Relaxed point defects in Mg2Ga2Se2S3 (P-3m1)

Each is one defect in a periodic cell, named by the atoms that it adds and removes. Nearby atoms may have rearranged, and its site needn't be the most stable one. Unless it was free, the lattice is the bulk crystal's, which may come from another functional.

One S vacancy (Ga14Mg14S20Se14, charge +2), relaxed in r2SCAN+rVV10:
62
Lattice="7.5533 6.5414 0 -1.8883 9.812 0 0 0 15.5341" pbc="T T T"
S 1.868 3.224 0.006
S 3.817 6.541 0.009
S -0.034 6.586 0.009
Mg 1.887 5.455 1.497
Mg 3.836 8.734 1.504
Mg 1.87 11.933 1.501
Mg 5.623 12.037 1.505
Mg 0.014 2.447 1.676
Mg 5.422 5.325 1.681
Mg 0.222 8.575 1.679
S 5.743 7.603 2.716
S -0.063 10.843 2.715
S 5.647 14.248 2.721
S 3.777 10.903 2.786
S 3.628 4.242 2.866
S -0.028 4.54 2.865
S 2.059 7.57 2.867
Ga 5.687 7.623 4.931
Ga -0.005 10.884 4.929
Ga 5.665 14.182 4.934
Ga 3.784 10.899 4.983
Ga 3.751 4.339 5.062
Ga 0.007 4.394 5.062
Ga 1.926 7.612 5.064
Se 0.005 2.173 6.065
Se 5.665 5.457 6.069
Se -0.01 8.72 6.068
Se 3.829 8.725 6.102
Se 1.861 11.945 6.099
Se 5.638 12.034 6.103
Se 1.889 5.453 6.203
Se 3.775 10.899 9.327
Se 0.026 4.319 9.426
Se 3.803 4.409 9.431
Se 1.835 7.628 9.427
Se 5.673 7.632 9.463
Se -0.001 10.895 9.462
Se 5.659 14.179 9.466
Ga 1.879 5.454 10.548
Ga 3.737 8.741 10.466
Ga 1.913 12.015 10.468
Ga 5.657 11.958 10.468
Ga -0.002 2.171 10.596
Ga 5.669 5.468 10.603
Ga -0.023 8.729 10.6
S 1.886 5.45 12.745
S 3.604 8.782 12.663
S 5.692 11.812 12.664
S 2.035 12.109 12.664
S 0.018 2.104 12.809
S 5.725 5.509 12.817
S -0.08 8.748 12.814
Mg 0.242 11.025 13.849
Mg 5.442 7.778 13.85
Mg 5.649 13.905 13.853
Mg 0.04 4.316 14.025
Mg 3.791 4.416 14.03
Mg 1.829 7.617 14.027
Mg 3.777 10.898 14.033
S 1.844 9.811 15.521
S 5.698 9.764 15.521
S 3.797 13.128 15.523

One S vacancy (Ga14Mg14S20Se14, charge -2), relaxed in r2SCAN+rVV10:
62
Lattice="7.5533 6.5414 0 -1.8883 9.812 0 0 0 15.5341" pbc="T T T"
S 5.687 9.816 0.003
S 3.71 6.549 0.083
S 3.753 13.014 0.076
Mg -0.09 2.415 1.542
Mg 1.906 5.406 1.544
Mg 3.753 8.733 1.531
Mg 1.738 11.854 1.492
Mg 0.116 8.452 1.592
Mg 5.53 11.957 1.594
Mg 5.397 5.295 1.686
S -0.347 10.664 2.211
S 5.637 7.595 2.72
S 5.578 14.157 2.75
S -0.037 4.464 2.831
S 1.97 7.557 2.848
S 3.634 4.17 2.926
S 3.66 10.861 2.883
Ga 0.234 11.269 4.575
Ga 5.713 7.705 4.942
Ga 5.76 14.248 4.976
Ga 0.044 4.359 5.058
Ga 1.849 7.673 5.061
Ga 3.805 10.967 5.107
Ga 3.862 4.272 5.155
Se 5.75 5.556 6.04
Se 0.018 8.868 5.995
Se -0.048 2.214 6.09
Se 1.932 5.463 6.107
Se 3.778 8.718 6.089
Se 5.761 12.062 6.092
Se 2.305 12.157 6.497
Se 3.357 4.192 9.03
Se -0.099 4.291 9.442
Se 1.881 7.634 9.44
Se 3.728 10.888 9.422
Se 5.712 14.138 9.444
Se 5.644 7.488 9.534
Se -0.084 10.797 9.486
Ga 1.86 5.384 10.421
Ga 1.8 12.081 10.379
Ga 3.811 8.678 10.468
Ga 5.615 11.993 10.472
Ga -0.094 2.102 10.553
Ga -0.049 8.651 10.589
Ga 5.427 5.087 10.955
S 2.003 5.491 12.646
S 2.031 12.182 12.607
S 3.696 8.792 12.682
S 5.703 11.889 12.699
S 0.086 2.198 12.78
S 0.027 8.755 12.811
S 6.012 5.687 13.318
Mg 0.267 11.056 13.844
Mg 0.135 4.396 13.938
Mg 5.55 7.901 13.939
Mg 3.926 4.499 14.039
Mg 1.911 7.618 13.999
Mg 3.76 10.945 13.985
Mg 5.754 13.936 13.99
S 1.954 9.803 15.446
S 1.912 3.338 15.453
S -0.023 6.536 15.529

One Se vacancy (Ga14Mg14S21Se13, charge +2), relaxed in r2SCAN+rVV10:
62
Lattice="7.5533 6.5414 0 -1.8883 9.812 0 0 0 15.5341" pbc="T T T"
S 1.89 3.275 0.017
S 0.002 6.548 0.039
S 7.552 6.545 0.02
S 3.77 6.55 0.04
S 1.886 9.811 0.041
S 5.662 9.815 0.017
S 3.775 13.087 0.015
Mg 0.003 2.184 1.311
Mg 5.671 5.437 1.442
Mg 1.899 12.012 1.444
Mg 5.642 11.996 1.441
Mg 1.894 5.465 1.452
Mg 0.005 8.71 1.457
Mg 3.762 8.726 1.455
S -0.01 4.32 2.789
S 3.77 4.373 2.823
S 5.703 7.65 2.795
S -0.032 10.931 2.795
S 3.772 10.896 2.825
S 5.67 14.174 2.824
S 1.884 7.633 2.913
Ga 0.012 4.889 4.82
Ga 5.194 7.365 4.822
Ga 0.465 10.653 4.828
Ga 3.742 4.293 4.985
Ga 3.871 10.904 4.987
Ga 5.618 14.25 4.984
Ga 1.875 7.635 5.096
Se 1.875 5.407 6.203
Se 5.611 5.457 6.178
Se 3.805 8.731 6.2
Se -0.049 8.769 6.202
Se 1.924 11.969 6.179
Se 5.7 12.029 6.173
Se 0.005 4.349 9.434
Se 3.78 4.356 9.438
Se 1.895 7.631 9.437
Se 5.676 7.634 9.434
Se -0.002 10.907 9.435
Se 3.783 10.899 9.435
Se 5.668 14.171 9.439
Ga -0.004 2.182 10.568
Ga 1.881 5.452 10.555
Ga 5.66 5.458 10.555
Ga -0.001 8.728 10.556
Ga 3.78 8.721 10.559
Ga 1.883 11.989 10.557
Ga 5.666 11.991 10.556
S 1.893 5.457 12.744
S 5.667 5.453 12.743
S 0.003 8.718 12.744
S 3.772 8.725 12.746
S 1.89 11.995 12.745
S 5.666 11.994 12.743
S 0.002 2.183 12.753
Mg 0.005 4.372 14
Mg 3.78 4.366 14.003
Mg 1.889 7.633 14.016
Mg 5.656 7.632 14
Mg 0.009 10.896 14
Mg 3.774 10.905 14.003
Mg 5.668 14.171 14.003

One Se vacancy (Ga14Mg14S21Se13, charge -2), loosely relaxed in r2SCAN+rVV10:
62
Lattice="7.5533 6.5414 0 -1.8883 9.812 0 0 0 15.5341" pbc="T T T"
Mg 0.037 2.135 1.526
Mg 3.791 8.698 1.547
Mg 1.883 5.381 1.596
Mg 5.68 5.43 1.556
Mg 0.008 8.697 1.562
Mg 5.7 11.92 1.606
Mg 1.906 11.983 1.552
S 0.015 4.244 2.832
S 3.811 4.36 2.831
S 1.885 7.588 2.799
S 5.668 7.617 2.757
S 0.067 10.871 2.755
S 3.776 10.875 2.823
S 5.668 14.137 2.807
Ga 1.747 1.571 4.975
Ga -0.038 3.462 4.984
Ga 1.724 7.62 5.016
Ga 5.75 8.139 4.968
Ga 5.645 14.226 5.038
Ga 3.792 4.561 5.056
Ga 3.78 10.987 5.051
Se 1.712 5.355 6.026
Se 5.713 5.755 6.027
Se -0.072 8.933 6.027
Se 5.739 11.982 6.041
Se 3.603 8.762 6.09
Se 1.987 12.176 6.12
Se 0.007 4.345 9.4
Se 3.786 4.369 9.403
Se 1.886 7.626 9.398
Se 5.682 7.64 9.408
Se -0.003 10.905 9.413
Se 3.78 10.903 9.402
Se 5.669 14.171 9.394
Ga 1.886 5.453 10.532
Ga 5.669 5.455 10.535
Ga -0.006 8.717 10.537
Ga 3.77 8.724 10.528
Ga 1.888 12 10.532
Ga 5.664 11.995 10.524
Ga -0.001 2.188 10.561
S 0.01 2.165 12.738
S 1.893 5.438 12.713
S 5.677 5.438 12.718
S 0.008 8.702 12.72
S 3.781 8.704 12.707
S 1.902 11.981 12.713
S 5.674 11.981 12.707
Mg 0.006 4.35 14.07
Mg 3.787 4.348 14.063
Mg 1.9 7.608 14.071
Mg 5.663 7.615 14.071
Mg 0.022 10.882 14.067
Mg 3.789 10.884 14.06
Mg 5.673 14.145 14.073
S 1.916 3.264 15.488
S 0.002 6.505 15.531
S 3.775 6.519 15.51
S -1.876 9.783 15.497
S 1.91 9.781 15.499
S 5.659 9.805 15.486
S 3.783 13.065 15.521

One Se vacancy (Ga14Mg14S21Se13, charge -1, atomic moments summing to 0.6 μB), loosely relaxed in r2SCAN+rVV10:
62
Lattice="7.5533 6.5414 0 -1.8883 9.812 0 0 0 15.5341" pbc="T T T"
S 0.001 6.52 0.001
Mg 0.021 2.176 1.481
Mg 1.888 5.415 1.549
Mg 5.685 5.445 1.526
Mg -0.004 8.705 1.53
Mg 3.784 8.719 1.526
Mg 1.892 12.005 1.532
Mg 5.673 11.945 1.555
S 0.005 4.294 2.809
S 3.808 4.383 2.819
S 1.882 7.608 2.795
S 5.682 7.644 2.772
S 0.023 10.898 2.788
S 3.759 10.889 2.818
S 5.669 14.143 2.804
Ga -0.081 3.707 4.981
Ga 3.81 4.508 5.029
Ga 1.78 7.588 4.995
Ga 5.818 8.008 4.965
Ga 3.754 10.934 5.029
Ga -0.134 11.222 4.997
Ga 5.688 14.175 5.013
Se 1.74 5.323 6.043
Se 5.75 5.674 6.043
Se 3.7 8.707 6.089
Se -0.036 8.852 6.07
Se 5.717 11.93 6.068
Se 1.946 12.127 6.126
Se 0.004 4.349 9.416
Se 3.785 4.366 9.413
Se 1.888 7.626 9.407
Se 5.675 7.64 9.421
Se -0.003 10.906 9.419
Se 3.777 10.899 9.407
Se 5.668 14.168 9.406
Ga 1.886 5.453 10.542
Ga 5.667 5.454 10.543
Ga -0.006 8.719 10.542
Ga 3.766 8.726 10.542
Ga 1.888 11.998 10.54
Ga 5.657 11.992 10.536
Ga -0.002 2.185 10.564
S 0.006 2.175 12.744
S 1.892 5.449 12.725
S 5.673 5.448 12.727
S 0.005 8.713 12.726
S 3.773 8.716 12.724
S 1.895 11.99 12.723
S 5.668 11.989 12.719
Mg 3.781 10.898 14.05
Mg 0.002 4.363 14.053
Mg 3.784 4.358 14.052
Mg 1.892 7.622 14.063
Mg 5.66 7.626 14.056
Mg 0.014 10.892 14.053
Mg 5.67 14.159 14.056
S 1.91 3.275 15.506
S 3.782 6.539 15.529
S -1.88 9.797 15.513
S 1.889 9.803 15.528
S 5.654 9.815 15.5
S 3.779 13.075 15.53

One Mg vacancy (Ga14Mg13S21Se14, charge -2), relaxed in r2SCAN+rVV10:
62
Lattice="7.5533 6.5414 0 -1.8883 9.812 0 0 0 15.5341" pbc="T T T"
S 3.78 13.087 0.016
Mg 1.848 5.392 1.513
Mg 5.713 5.525 1.502
Mg 3.85 8.722 1.512
Mg -0.036 8.796 1.513
Mg 5.698 11.923 1.502
Mg 1.808 12.005 1.503
S -0.001 4.279 2.772
S 3.81 4.389 2.794
S 1.886 7.636 2.773
S 5.738 7.681 2.774
S 3.739 10.92 2.797
S -0.076 10.955 2.77
S 5.669 14.139 2.795
Ga 0.006 4.36 4.912
Ga 5.671 7.634 4.914
Ga 0.01 10.904 4.91
Ga 3.789 4.369 4.972
Ga 1.895 7.632 4.954
Ga 3.777 10.909 4.977
Ga 5.671 14.171 4.974
Se 0.001 2.186 6.1
Se 1.887 5.458 6.093
Se 5.668 5.461 6.103
Se 0.002 8.725 6.091
Se 3.771 8.728 6.092
Se 1.881 12.005 6.101
Se 5.666 11.994 6.103
Se 0.001 4.36 9.418
Se 3.774 4.359 9.418
Se 1.891 7.635 9.406
Se 5.67 7.636 9.418
Se -0.001 10.905 9.418
Se 3.782 10.904 9.421
Se 5.663 14.179 9.42
Ga -0.005 2.187 10.565
Ga 1.877 5.463 10.556
Ga 5.648 5.46 10.56
Ga -0.001 8.728 10.558
Ga 3.77 8.722 10.559
Ga 1.883 11.991 10.559
Ga 5.664 12.005 10.561
S 0.002 2.187 12.739
S 1.876 5.457 12.725
S 5.66 5.469 12.729
S 0.01 8.741 12.726
S 3.786 8.714 12.727
S 1.883 11.986 12.729
S 5.681 11.998 12.73
Mg 0.004 4.323 14.149
Mg 3.789 4.368 14.075
Mg 1.89 7.636 14.071
Mg 5.703 7.661 14.148
Mg -0.038 10.929 14.149
Mg 3.773 10.913 14.077
Mg 5.665 14.17 14.075
S 1.99 3.336 15.465
S 0.019 6.53 15.53
S 3.783 6.568 15.531
S 1.867 9.808 15.53
S 5.568 9.87 15.467
S 5.667 16.246 15.464

One Mg vacancy (Ga14Mg13S21Se14, charge -1, atomic moments summing to 0.7 μB), relaxed in r2SCAN+rVV10:
62
Lattice="7.5533 6.5414 0 -1.8883 9.812 0 0 0 15.5341" pbc="T T T"
S 0.019 6.516 0.019
S 3.795 6.565 0.015
S 1.865 9.806 0.006
S 3.785 13.09 0.012
Mg 1.852 5.379 1.486
Mg 5.729 5.522 1.473
Mg 3.81 8.743 1.489
Mg -0.031 8.812 1.511
Mg 5.645 11.937 1.476
Mg 1.806 12.018 1.497
S -0.056 4.267 2.784
S 3.809 4.424 2.799
S 1.862 7.615 2.781
S 5.73 7.737 2.779
S 3.709 10.925 2.803
S -0.124 11.003 2.773
S 5.672 14.153 2.801
Ga 5.668 7.653 4.945
Ga 0.013 10.907 4.918
Ga -0.008 4.353 4.954
Ga 3.778 4.373 4.981
Ga 1.883 7.637 4.968
Ga 3.764 10.913 4.985
Ga 5.669 14.18 4.985
Se -0.005 2.187 6.113
Se 1.87 5.461 6.095
Se 5.658 5.474 6.096
Se -0.002 8.738 6.099
Se 3.762 8.73 6.099
Se 1.875 12.012 6.107
Se 5.654 12.001 6.104
Se 0.007 4.361 9.425
Se 3.78 4.357 9.425
Se 1.897 7.631 9.408
Se 5.675 7.632 9.424
Se 0.007 10.9 9.427
Se 3.789 10.899 9.422
Se 5.671 14.175 9.425
Ga 0.001 2.186 10.561
Ga 1.885 5.462 10.557
Ga 5.655 5.455 10.557
Ga 0.007 8.721 10.556
Ga 3.774 8.719 10.556
Ga 1.893 11.988 10.556
Ga 5.667 12.001 10.559
S 0.02 2.174 12.74
S 1.891 5.446 12.732
S 5.676 5.46 12.732
S 0.027 8.723 12.731
S 3.8 8.701 12.73
S 1.901 11.972 12.731
S 5.698 11.985 12.733
Mg 3.8 4.353 14.045
Mg 5.68 14.16 14.047
Mg 0.013 4.313 14.122
Mg 1.906 7.627 14.052
Mg 5.714 7.65 14.117
Mg -0.016 10.913 14.111
Mg 3.791 10.897 14.052
S 1.995 3.331 15.471
S 5.574 9.86 15.479
S 5.678 16.244 15.471

One Ga vacancy (Ga13Mg14S21Se14, charge -3), loosely relaxed in r2SCAN+rVV10:
62
Lattice="7.5533 6.5414 0 -1.8883 9.812 0 0 0 15.5341" pbc="T T T"
S 0.003 6.55 0.036
S 3.768 6.537 0.036
S 1.895 9.805 0.036
S 3.777 13.082 0.03
S 1.906 3.279 0.062
S 5.648 9.822 0.063
S 5.663 16.334 0.062
Mg -0.001 2.179 1.467
Mg 1.888 5.452 1.456
Mg 5.659 5.458 1.461
Mg 0.002 8.719 1.455
Mg 3.774 8.718 1.455
Mg 1.883 11.982 1.46
Mg 5.677 11.991 1.46
S 0.003 4.359 2.842
S 3.78 4.357 2.828
S 1.889 7.629 2.828
S 5.662 7.631 2.842
S -0.001 10.897 2.84
S 3.776 10.904 2.824
S 5.662 14.167 2.827
Ga 0.011 4.353 5.026
Ga 3.787 4.359 5.008
Ga 1.897 7.628 5.01
Ga 5.671 7.629 5.025
Ga 0.008 10.896 5.023
Ga 3.781 10.9 5.004
Ga 5.673 14.164 5.007
Se 5.669 5.445 6.146
Se 1.896 5.455 6.149
Se 0.001 8.714 6.148
Se 3.771 8.727 6.148
Se 1.893 11.996 6.146
Se 5.661 11.991 6.146
Se 0.002 2.178 6.156
Se 0.006 4.355 9.422
Se 5.661 7.625 9.412
Se 0.009 10.905 9.414
Se 3.777 4.332 9.487
Se 1.881 7.632 9.494
Se 3.807 10.907 9.493
Se 5.648 14.185 9.494
Ga 1.798 5.401 10.506
Ga 5.642 5.56 10.52
Ga 3.862 8.669 10.507
Ga -0.013 8.83 10.509
Ga 1.803 11.932 10.523
Ga 5.766 11.946 10.524
S -0.002 2.18 12.656
S 5.645 5.444 12.747
S 1.885 5.461 12.737
S 0.01 8.724 12.739
S 3.768 8.714 12.738
S 1.905 11.98 12.749
S 5.67 12.014 12.75
Mg 0.002 4.215 13.872
Mg 5.789 7.704 13.87
Mg -0.127 10.978 13.872
Mg 3.761 4.36 13.98
Mg 1.888 7.631 13.986
Mg 3.788 10.889 13.981
Mg 5.671 14.189 13.979

One Ga vacancy (Ga13Mg14S21Se14, charge -2, atomic moments summing to 0.6 μB), loosely relaxed in r2SCAN+rVV10:
62
Lattice="7.5533 6.5414 0 -1.8883 9.812 0 0 0 15.5341" pbc="T T T"
S -0.027 6.536 0.015
S 3.735 6.51 0.032
S 1.857 9.798 0.026
S 5.646 9.807 0.028
S 3.749 13.048 0.028
S 5.651 16.329 0.025
Mg -0.022 2.161 1.463
Mg 1.852 5.434 1.453
Mg 5.64 5.43 1.455
Mg -0.016 8.712 1.466
Mg 3.744 8.707 1.454
Mg 1.856 11.951 1.455
Mg 5.649 11.972 1.469
S -0.016 4.34 2.816
S 3.748 4.332 2.786
S 1.868 7.611 2.813
S 5.641 7.613 2.796
S -0.024 10.889 2.825
S 3.758 10.884 2.811
S 5.645 14.156 2.805
Ga 0.004 4.345 5.003
Ga 3.777 4.344 4.97
Ga 1.892 7.616 4.994
Ga 5.672 7.624 4.976
Ga -0.001 10.892 5.011
Ga 3.779 10.894 4.991
Ga 5.67 14.16 4.988
Se -0.016 2.169 6.139
Se 1.895 5.437 6.12
Se 5.655 5.448 6.108
Se -0.005 8.707 6.128
Se 3.779 8.71 6.122
Se 1.886 11.992 6.124
Se 5.658 11.987 6.123
Se 0.064 4.456 9.354
Se 0.082 10.956 9.386
Se 3.875 4.445 9.492
Se 2.03 7.669 9.483
Se 3.871 10.935 9.477
Se 5.709 14.246 9.469
Se 6.051 7.864 9.996
Ga 1.851 5.447 10.504
Ga 0.086 8.867 10.474
Ga 1.884 11.992 10.497
Ga 5.817 12.007 10.5
Ga 5.746 5.565 10.623
Ga 3.901 8.76 10.614
S -0.144 2.095 12.596
S 1.851 5.432 12.727
S -0.007 8.695 12.697
S 1.859 11.973 12.722
S 5.636 12.001 12.719
S 5.623 5.389 12.822
S 3.708 8.721 12.817
Mg -0.067 4.247 13.864
Mg -0.124 10.896 13.856
Mg 3.714 4.323 13.999
Mg 1.834 7.601 14.008
Mg 5.662 7.629 13.983
Mg 3.742 10.908 14.003
Mg 5.669 14.154 13.997
S 1.829 3.232 15.506

One interstitial S atom (Ga14Mg14S22Se14, charge -2), relaxed in r2SCAN+rVV10:
64
Lattice="7.5533 6.5414 0 -1.8883 9.812 0 0 0 15.5341" pbc="T T T"
S 1.867 9.821 0.016
S 5.669 9.788 0.015
S 3.798 13.098 0.02
Mg 1.893 5.448 1.43
Mg 0.001 2.181 1.512
Mg 5.666 5.449 1.517
Mg 0.01 8.719 1.515
Mg 3.817 8.719 1.491
Mg 1.872 11.962 1.491
Mg 5.652 12.024 1.493
S 3.739 4.325 2.699
S -0.005 4.411 2.696
S 1.948 7.608 2.697
S 5.685 7.622 2.83
S -0.009 10.894 2.824
S 3.78 10.901 2.792
S 5.673 14.191 2.833
Ga 0.01 4.367 4.89
Ga 3.776 4.385 4.894
Ga 1.892 7.641 4.891
Ga 5.706 7.633 5.037
Ga 0.008 10.899 5.029
Ga 3.785 10.908 4.991
Ga 5.668 14.204 5.039
Se 1.879 5.46 6.021
Se 0.02 2.269 6.088
Se 5.6 5.43 6.095
Se 0.069 8.699 6.099
Se 3.789 8.723 6.071
Se 1.893 12.006 6.078
Se 5.662 12.007 6.082
S 0.002 0.001 7.764
Se 0.008 4.348 9.444
Se 3.775 4.353 9.449
Se 5.6 7.655 9.43
Se 0.072 10.927 9.43
Se 5.655 14.089 9.436
Se 1.881 7.631 9.451
Se 3.79 10.895 9.506
Ga 0.003 2.152 10.486
Ga 1.883 5.449 10.537
Ga 5.664 5.455 10.497
Ga -0.033 8.724 10.488
Ga 3.775 8.715 10.634
Ga 1.895 11.973 10.632
Ga 5.66 11.991 10.635
S -0.004 2.162 12.693
S 1.889 5.451 12.736
S 5.678 5.459 12.701
S -0.015 8.731 12.696
S 3.722 8.745 12.829
S 5.675 11.941 12.83
S 1.93 12.029 12.827
Mg 0.017 4.328 14.033
Mg 3.797 4.391 14.035
Mg 1.852 7.634 14.035
Mg 5.659 7.634 14.011
Mg 0.002 10.903 14.008
Mg 5.668 14.171 14.013
Mg 3.776 10.905 14.095
S 1.871 3.255 15.506
S 3.802 6.532 15.509
S -0.001 6.565 15.511
S -1.886 9.812 15.53

One interstitial S atom (Ga14Mg14S22Se14, charge -1, atomic moments summing to 0.7 μB), loosely relaxed in r2SCAN+rVV10:
64
Lattice="7.5533 6.5414 0 -1.8883 9.812 0 0 0 15.5341" pbc="T T T"
S 1.883 9.81 0.01
S 5.664 9.787 0.004
S 3.793 13.096 0.018
Mg 1.878 5.477 1.441
Mg -0.013 2.188 1.494
Mg 5.654 5.457 1.501
Mg -0.008 8.727 1.506
Mg 3.784 8.73 1.494
Mg 1.869 11.978 1.477
Mg 5.637 12.029 1.481
S 3.718 4.347 2.704
S -0.024 4.419 2.694
S 1.9 7.641 2.76
S 5.651 7.641 2.801
S -0.027 10.916 2.797
S 3.759 10.917 2.789
S 5.645 14.202 2.814
Ga 3.662 4.408 4.885
Ga -0.089 4.451 4.873
Ga 1.858 7.675 4.949
Ga 5.617 7.687 4.993
Ga -0.076 10.973 4.987
Ga 3.71 10.96 4.978
Ga 5.564 14.242 5.005
Se -0.074 2.349 6.028
Se 1.787 5.495 6.043
Se 5.482 5.473 6.032
Se -0.051 8.775 6.077
Se 3.721 8.784 6.098
Se 1.81 12.047 6.076
Se 5.584 12.062 6.084
S -1.886 9.812 7.764
Se 0.086 4.292 9.444
Se 3.857 4.306 9.448
Se 1.95 7.57 9.427
Se 5.72 7.578 9.45
Se 0.189 10.882 9.492
Se 3.881 10.858 9.482
Se 5.744 14.008 9.499
Ga 0.106 2.111 10.52
Ga 1.961 5.395 10.549
Ga 5.743 5.38 10.539
Ga 0.055 8.668 10.531
Ga 3.811 8.678 10.577
Ga 2.008 11.948 10.641
Ga 5.756 11.904 10.651
S 0.024 2.153 12.711
S 1.91 5.438 12.738
S 5.697 5.439 12.73
S 0.018 8.714 12.724
S 3.77 8.714 12.766
S 5.694 11.936 12.831
S 1.952 12.007 12.822
Mg 0.032 4.326 14.045
Mg 3.801 4.376 14.048
Mg 1.886 7.625 14.032
Mg 5.678 7.628 14.02
Mg 0.016 10.897 14.024
Mg 5.683 14.167 14.033
Mg 3.793 10.877 14.085
S 1.877 3.258 15.508
S 3.786 6.544 15.515
S 0.006 6.567 15.522
S -1.886 9.813 15.531

One interstitial Se atom (Ga14Mg14S21Se15, charge -2), relaxed in r2SCAN+rVV10:
64
Lattice="7.5533 6.5414 0 -1.8883 9.812 0 0 0 15.5341" pbc="T T T"
S 1.866 9.823 0.021
S 5.668 9.786 0.019
S 3.801 13.098 0.025
Mg 1.893 5.448 1.41
Mg 0.001 2.182 1.504
Mg 5.667 5.449 1.51
Mg 0.011 8.719 1.508
Mg 3.822 8.723 1.483
Mg 1.874 11.955 1.482
Mg 5.647 12.028 1.486
S 3.73 4.318 2.669
S -0.006 4.422 2.665
S 1.958 7.604 2.667
S 5.686 7.621 2.811
S -0.01 10.895 2.804
S 3.781 10.902 2.791
S 5.674 14.193 2.817
Ga 0.007 4.394 4.853
Ga 3.752 4.37 4.857
Ga 1.927 7.639 4.854
Ga 5.705 7.638 5.015
Ga 0.012 10.901 5.004
Ga 3.786 10.91 4.987
Ga 5.667 14.205 5.02
Se 0.022 2.296 6.037
Se 5.574 5.418 6.042
Se 1.878 5.465 6
Se 0.098 8.689 6.046
Se 3.799 8.723 6.069
Se 1.888 12.004 6.07
Se 5.663 12.016 6.074
Se -1.885 9.813 7.763
Se 0.005 4.339 9.454
Se 3.781 4.353 9.457
Se 1.871 7.633 9.457
Se 5.573 7.664 9.481
Se 0.098 10.938 9.483
Se 3.791 10.891 9.525
Se 5.653 14.06 9.488
Ga 0.004 2.15 10.505
Ga 1.883 5.445 10.54
Ga 5.661 5.452 10.521
Ga -0.034 8.718 10.511
Ga 3.744 8.718 10.67
Ga 1.919 11.986 10.67
Ga 5.661 11.963 10.674
S -0.005 2.161 12.708
S 1.888 5.451 12.736
S 5.678 5.459 12.721
S -0.016 8.731 12.715
S 3.711 8.749 12.858
S 5.676 11.931 12.861
S 1.939 12.036 12.858
Mg 0.023 4.325 14.04
Mg 3.796 4.399 14.044
Mg 1.847 7.63 14.043
Mg 5.658 7.635 14.018
Mg 0.002 10.904 14.015
Mg 5.668 14.172 14.021
Mg 3.775 10.905 14.116
S 1.868 3.255 15.5
S 3.803 6.53 15.505
S 0.001 6.568 15.507
S -1.886 9.812 15.53

One interstitial Se atom (Ga14Mg14S21Se15, charge -1, atomic moments summing to 0.7 μB), loosely relaxed in r2SCAN+rVV10:
64
Lattice="7.5533 6.5414 0 -1.8883 9.812 0 0 0 15.5341" pbc="T T T"
S 1.882 9.813 0.015
S 5.662 9.786 0.007
S 3.794 13.095 0.023
Mg 1.881 5.475 1.426
Mg -0.011 2.191 1.487
Mg 5.655 5.458 1.495
Mg -0.005 8.728 1.5
Mg 3.79 8.733 1.486
Mg 1.873 11.973 1.472
Mg 5.635 12.029 1.476
S 3.716 4.341 2.682
S -0.021 4.428 2.675
S 1.914 7.637 2.735
S 5.656 7.642 2.786
S -0.025 10.918 2.782
S 3.763 10.916 2.792
S 5.649 14.202 2.798
Ga 3.653 4.402 4.858
Ga -0.085 4.473 4.851
Ga 1.9 7.669 4.918
Ga 5.626 7.694 4.974
Ga -0.057 10.978 4.969
Ga 3.716 10.968 4.98
Ga 5.569 14.244 4.985
Se -0.062 2.367 5.99
Se 1.796 5.499 6.028
Se 5.472 5.472 5.996
Se -0.011 8.76 6.018
Se 3.74 8.785 6.091
Se 1.814 12.053 6.076
Se 5.592 12.074 6.079
Se -1.886 9.812 7.763
Se 0.077 4.282 9.446
Se 1.929 7.569 9.436
Se 3.856 4.303 9.451
Se 5.681 7.592 9.509
Se 0.198 10.88 9.529
Se 3.875 10.856 9.497
Se 5.732 13.986 9.535
Ga 0.102 2.111 10.538
Ga 1.953 5.387 10.547
Ga 5.728 5.374 10.559
Ga 0.043 8.659 10.552
Ga 3.77 8.686 10.606
Ga 5.754 11.881 10.676
Ga 2.017 11.953 10.665
S 0.02 2.152 12.726
S 1.906 5.439 12.735
S 5.694 5.437 12.746
S 0.013 8.713 12.741
S 3.756 8.718 12.79
S 1.954 12.014 12.842
S 5.691 11.926 12.851
Mg 1.88 7.622 14.04
Mg 5.674 7.627 14.026
Mg 0.014 10.897 14.03
Mg 5.681 14.163 14.039
Mg 0.034 4.325 14.05
Mg 3.796 4.381 14.054
Mg 3.788 10.879 14.099
S 1.875 3.259 15.503
S 3.787 6.542 15.511
S 0.008 6.568 15.519
S -1.886 9.813 15.531

One interstitial Mg atom (Ga14Mg15S21Se14, charge +1, atomic moments summing to 0.5 μB), relaxed in r2SCAN+rVV10:
64
Lattice="7.5533 6.5414 0 -1.8883 9.812 0 0 0 15.5341" pbc="T T T"
S 7.552 6.54 0.26
Mg 0.009 2.409 1.327
Mg 5.432 5.333 1.344
Mg 0.21 8.585 1.329
Mg 3.744 8.75 1.44
Mg 5.642 11.93 1.438
Mg 1.943 11.985 1.441
Mg 1.88 5.435 1.508
S 3.73 4.302 2.806
S -0.021 4.387 2.798
S 1.93 7.602 2.795
S 3.783 10.885 2.799
S 5.553 7.659 2.901
S 0.121 10.915 2.906
S 5.641 14.043 2.91
Mg 5.666 16.344 2.909
Ga 0.028 4.353 5.005
Ga 3.794 4.415 5.01
Ga 1.827 7.652 4.998
Ga 3.801 10.924 5.003
Ga 5.554 7.766 5.169
Ga 0.132 11.003 5.171
Ga 5.636 14.12 5.163
Se 0.021 2.193 6.129
Se 1.877 5.468 6.102
Se 5.634 5.498 6.147
Se -0.021 8.731 6.148
Se 3.596 8.784 6.188
Se 5.694 11.918 6.175
Se 2.037 12.086 6.19
Se 0.006 4.333 9.393
Se 3.797 4.373 9.398
Se 1.865 7.629 9.395
Se 5.673 7.621 9.406
Se -0.006 10.89 9.406
Se 3.777 10.895 9.376
Se 5.668 14.177 9.409
Ga -0.006 2.166 10.536
Ga 1.882 5.443 10.486
Ga 5.669 5.452 10.541
Ga -0.013 8.719 10.54
Ga 3.762 8.714 10.478
Ga 1.885 11.993 10.48
Ga 5.663 11.978 10.481
S -0.005 2.146 12.744
S 1.884 5.449 12.682
S 5.693 5.465 12.749
S -0.03 8.739 12.748
S 3.75 8.724 12.674
S 1.903 12.012 12.676
S 5.67 11.97 12.678
Mg 0.01 4.357 13.935
Mg 3.769 4.374 13.937
Mg 1.878 7.619 13.934
Mg 3.775 10.901 13.918
Mg 5.605 7.657 13.975
Mg 0.05 10.938 13.974
Mg 5.668 14.11 13.979
S 1.924 3.274 15.496
S -0.018 6.499 15.498
S 3.74 6.561 15.495
S 1.903 9.829 15.485
S 5.637 9.804 15.486
S 3.787 13.06 15.491
